Relaxed structures: Pm-3m BaMoO3(111) on P3112 V6C5(0001)

3 cells of BaMoO3(111) on 4 of V6C5(0001), with [11-2] along [11-20]; the film is strained by +2.8% and +2.8% in the plane and −1.9% along its normal. The learned potential PET-MAD placed the film on the substrate, for up to three pairs of terminations. DFT then relaxed up to 6 Å on each side of the interface, with the rest of the substrate held and the rest of the film rigid, and the same atoms of each slab alone.

The interface (15 Ba, 60 C, 15 Mo, 45 O and 72 V atoms), relaxed in r2SCAN+rVV10:
207
Lattice="10.1492 0 0 -5.0746 8.7895 0 0 0 38.4" pbc="T T F"
C 1.678 1.011 6.519
C 6.753 1.011 6.519
C -0.859 5.405 6.519
C 4.215 5.405 6.519
V 3.241 0.992 7.617
V 8.315 0.992 7.617
V -1.624 4.042 7.616
V 3.451 4.042 7.616
V 0.703 5.387 7.617
V 5.778 5.387 7.617
V -4.161 8.437 7.616
V 0.913 8.437 7.616
V 0.9 2.354 7.719
V 5.975 2.354 7.719
V -1.637 6.749 7.719
V 3.438 6.749 7.719
C -0.002 0.986 8.726
C 5.073 0.986 8.726
C 2.537 2.451 8.726
C 7.611 2.451 8.726
C 0 3.914 8.716
C 5.075 3.914 8.716
C -2.539 5.381 8.726
C 2.536 5.381 8.726
C 0 6.846 8.726
C 5.074 6.846 8.726
C -2.537 8.309 8.716
C 2.537 8.309 8.716
V -0.956 2.45 9.878
V 4.119 2.45 9.878
V 1.745 4.01 9.878
V 6.82 4.01 9.878
V -3.493 6.844 9.878
V 1.582 6.844 9.878
V -0.793 8.404 9.878
V 4.282 8.404 9.878
V 1.753 0.875 9.964
V 6.828 0.875 9.964
V -0.784 5.27 9.964
V 4.29 5.27 9.964
C 3.393 0.968 11.117
C 8.467 0.968 11.117
C -1.685 3.898 11.117
C 3.389 3.898 11.117
C 0.856 5.363 11.117
C 5.93 5.363 11.117
C -4.222 8.293 11.117
C 0.852 8.293 11.117
V -0.07 0.863 12.334
V 5.005 0.863 12.334
V 2.672 2.443 12.323
V 7.747 2.443 12.323
V -2.607 5.258 12.334
V 2.468 5.258 12.334
V 0.135 6.838 12.323
V 5.209 6.838 12.323
V -0.061 4.011 12.408
V 5.014 4.011 12.408
V -2.598 8.406 12.408
V 2.476 8.406 12.408
C 1.692 0.977 13.501
C 6.767 0.977 13.501
C -0.824 2.454 13.501
C 4.25 2.454 13.501
C 1.673 3.896 13.501
C 6.748 3.896 13.501
C -0.845 5.372 13.501
C 4.229 5.372 13.501
C -3.362 6.849 13.501
C 1.713 6.849 13.501
C -0.864 8.291 13.501
C 4.211 8.291 13.501
V 0.906 2.336 14.594
V 5.981 2.336 14.594
V -1.631 6.731 14.594
V 3.443 6.731 14.594
V 3.452 1.092 14.678
V 8.527 1.092 14.678
V -1.825 3.903 14.667
V 3.25 3.903 14.667
V 0.915 5.487 14.678
V 5.989 5.487 14.678
V -4.362 8.298 14.667
V 0.712 8.298 14.667
C 0 0.989 15.88
C 5.085 0.995 15.879
C 2.537 2.446 15.879
C 7.606 2.455 15.889
C -2.539 5.372 15.889
C 2.543 5.383 15.88
C -0.006 6.84 15.88
C 5.078 6.834 15.88
V 1.627 1.085 17.108
V 6.699 1.104 17.127
V -0.915 2.342 17.134
V 4.173 2.346 17.138
V 1.805 3.909 17.06
V 6.901 3.907 17.122
V -0.918 5.478 17.121
V 4.168 5.471 17.122
V -3.453 6.712 17.142
V 1.627 6.731 17.125
V -0.709 8.315 17.066
V 4.363 8.292 17.066
C 8.453 0.958 18.238
C 3.374 3.908 18.245
C -1.698 6.863 18.235
C 3.376 0.982 18.262
C 0.834 2.447 18.256
C 5.908 2.449 18.314
C -1.682 3.909 18.323
C 0.832 5.372 18.261
C 5.908 5.372 18.32
C 3.373 6.838 18.258
C -4.224 8.301 18.271
C 0.85 8.307 18.27
V 0.136 3.909 19.293
V -2.477 8.303 19.28
V 2.595 8.31 19.28
V 5.002 0.845 19.393
V -0.085 0.922 19.395
V 2.51 2.524 19.389
V 5.148 3.911 19.399
V 2.519 5.283 19.396
V -0.084 6.896 19.397
V 4.994 6.971 19.393
V 7.551 2.513 19.497
V -2.595 5.302 19.501
C 6.741 3.911 20.501
C 1.582 3.904 20.594
C 4.195 8.257 20.6
C -0.875 8.354 20.601
Mo 8.416 0.919 21.613
Mo 3.291 3.926 21.592
Mo -1.729 6.91 21.617
Ba 4.999 1.023 22.821
Ba -0.098 3.908 22.785
Ba 5.003 6.804 22.821
O -0.057 1.061 22.855
O 2.487 2.389 22.882
O 7.506 2.466 22.891
O 5.019 3.908 22.873
O -2.644 5.35 22.896
O 2.495 5.434 22.875
O -0.059 6.749 22.851
O -2.691 8.299 22.856
O 2.381 8.309 22.862
Mo 1.607 0.988 23.84
Mo 1.609 6.838 23.84
Mo 6.692 3.912 23.857
O 3.293 0.961 25.084
Ba 8.371 0.983 25.056
O 5.832 2.445 25.097
O 0.766 2.456 25.084
O -1.776 3.91 25.091
Ba 3.296 3.912 25.054
O 0.767 5.364 25.084
O 5.831 5.375 25.096
Ba -1.778 6.84 25.056
O 3.294 6.861 25.083
O -4.331 8.31 25.077
O 0.738 8.297 25.077
Mo 4.982 0.976 26.237
Mo -0.084 3.913 26.235
Mo 4.983 6.849 26.236
Ba 1.604 0.987 27.341
O 6.676 0.985 27.341
O -0.934 2.454 27.341
O 4.144 2.45 27.341
O 1.601 3.914 27.341
Ba 6.679 3.917 27.341
O -0.93 5.38 27.341
O 4.14 5.383 27.341
O -3.473 6.844 27.341
Ba 1.604 6.847 27.341
O -0.934 8.313 27.341
O 4.144 8.31 27.341
Mo 8.368 0.986 28.443
Mo 3.293 3.916 28.443
Mo -1.781 6.846 28.443
O -0.119 0.987 29.592
O 7.542 2.418 29.59
O 2.469 2.482 29.589
O 4.955 3.916 29.592
O 2.467 5.348 29.59
O -2.606 5.412 29.589
O -0.119 6.846 29.592
O -2.608 8.278 29.59
O 2.469 8.342 29.589
Ba 4.984 0.987 29.707
Ba -0.091 3.917 29.707
Ba 4.984 6.846 29.707
Mo 1.598 0.986 30.921
Mo 6.673 3.916 30.921
Mo 1.598 6.846 30.921
O 3.183 0.987 31.765
O 0.815 2.359 31.772
O 5.886 2.544 31.773
O -1.891 3.917 31.765
O 5.889 5.289 31.772
O 0.812 5.474 31.773
O 3.183 6.846 31.765
O 0.815 8.219 31.772
O -4.263 8.404 31.773
Ba 8.363 0.988 31.864
Ba 3.289 3.918 31.864
Ba -1.786 6.848 31.864

The strained slab of Pm-3m BaMoO3(111) alone (15 Ba, 15 Mo and 45 O atoms), relaxed in r2SCAN+rVV10:
75
Lattice="10.1492 0 0 -5.0746 8.7895 0 0 0 23.04" pbc="T T F"
Mo 8.157 0.956 6.623
Mo 3.083 3.886 6.623
Mo -1.992 6.816 6.623
O -0.233 0.965 7.179
O 2.205 2.365 7.178
O 7.287 2.485 7.175
O 4.841 3.894 7.178
O -2.869 5.295 7.178
O 2.213 5.415 7.175
O -0.233 6.824 7.179
O 2.205 8.225 7.178
O -2.862 8.345 7.174
Ba 4.775 0.956 7.42
Ba -0.299 3.886 7.42
Ba 4.775 6.816 7.42
Mo 1.391 0.956 8.397
Mo 6.466 3.885 8.397
Mo 1.391 6.815 8.397
O 3.109 0.955 9.548
O 0.534 2.441 9.549
O 5.605 2.389 9.548
O -1.966 3.885 9.548
O 0.531 5.319 9.548
O 5.608 5.37 9.549
O 3.109 6.815 9.548
O -4.544 8.249 9.548
O 0.534 8.3 9.549
Ba 8.156 0.953 9.732
Ba 3.082 3.881 9.732
Ba -1.993 6.812 9.732
Mo 4.775 0.953 10.761
Mo -0.3 3.883 10.761
Mo 4.774 6.812 10.761
Ba 1.391 0.953 11.883
O 6.463 0.95 11.883
O -1.147 2.419 11.883
O 3.931 2.416 11.883
O 1.388 3.88 11.883
Ba 6.466 3.883 11.883
O -1.143 5.346 11.883
O 3.927 5.349 11.883
O -3.686 6.81 11.883
Ba 1.391 6.813 11.883
O -1.147 8.279 11.883
O 3.931 8.276 11.883
Mo 8.155 0.952 12.985
Mo 3.08 3.882 12.985
Mo -1.994 6.812 12.985
O -0.332 0.952 14.134
O 2.255 2.448 14.131
O 7.328 2.384 14.133
O 4.742 3.882 14.134
O 2.254 5.314 14.133
O -2.819 5.378 14.131
O -0.332 6.812 14.134
O -2.821 8.244 14.133
O 2.255 8.307 14.131
Ba 4.77 0.952 14.249
Ba -0.304 3.882 14.249
Ba 4.77 6.812 14.249
Mo 1.385 0.952 15.463
Mo 6.459 3.882 15.463
Mo 1.385 6.812 15.463
O 2.97 0.952 16.308
O 0.602 2.325 16.314
O 5.673 2.51 16.316
O -2.105 3.882 16.308
O 5.676 5.255 16.314
O 0.598 5.44 16.316
O 2.97 6.812 16.308
O 0.602 8.184 16.314
O -4.476 8.369 16.316
Ba 8.15 0.954 16.406
Ba 3.076 3.884 16.406
Ba -1.999 6.813 16.406
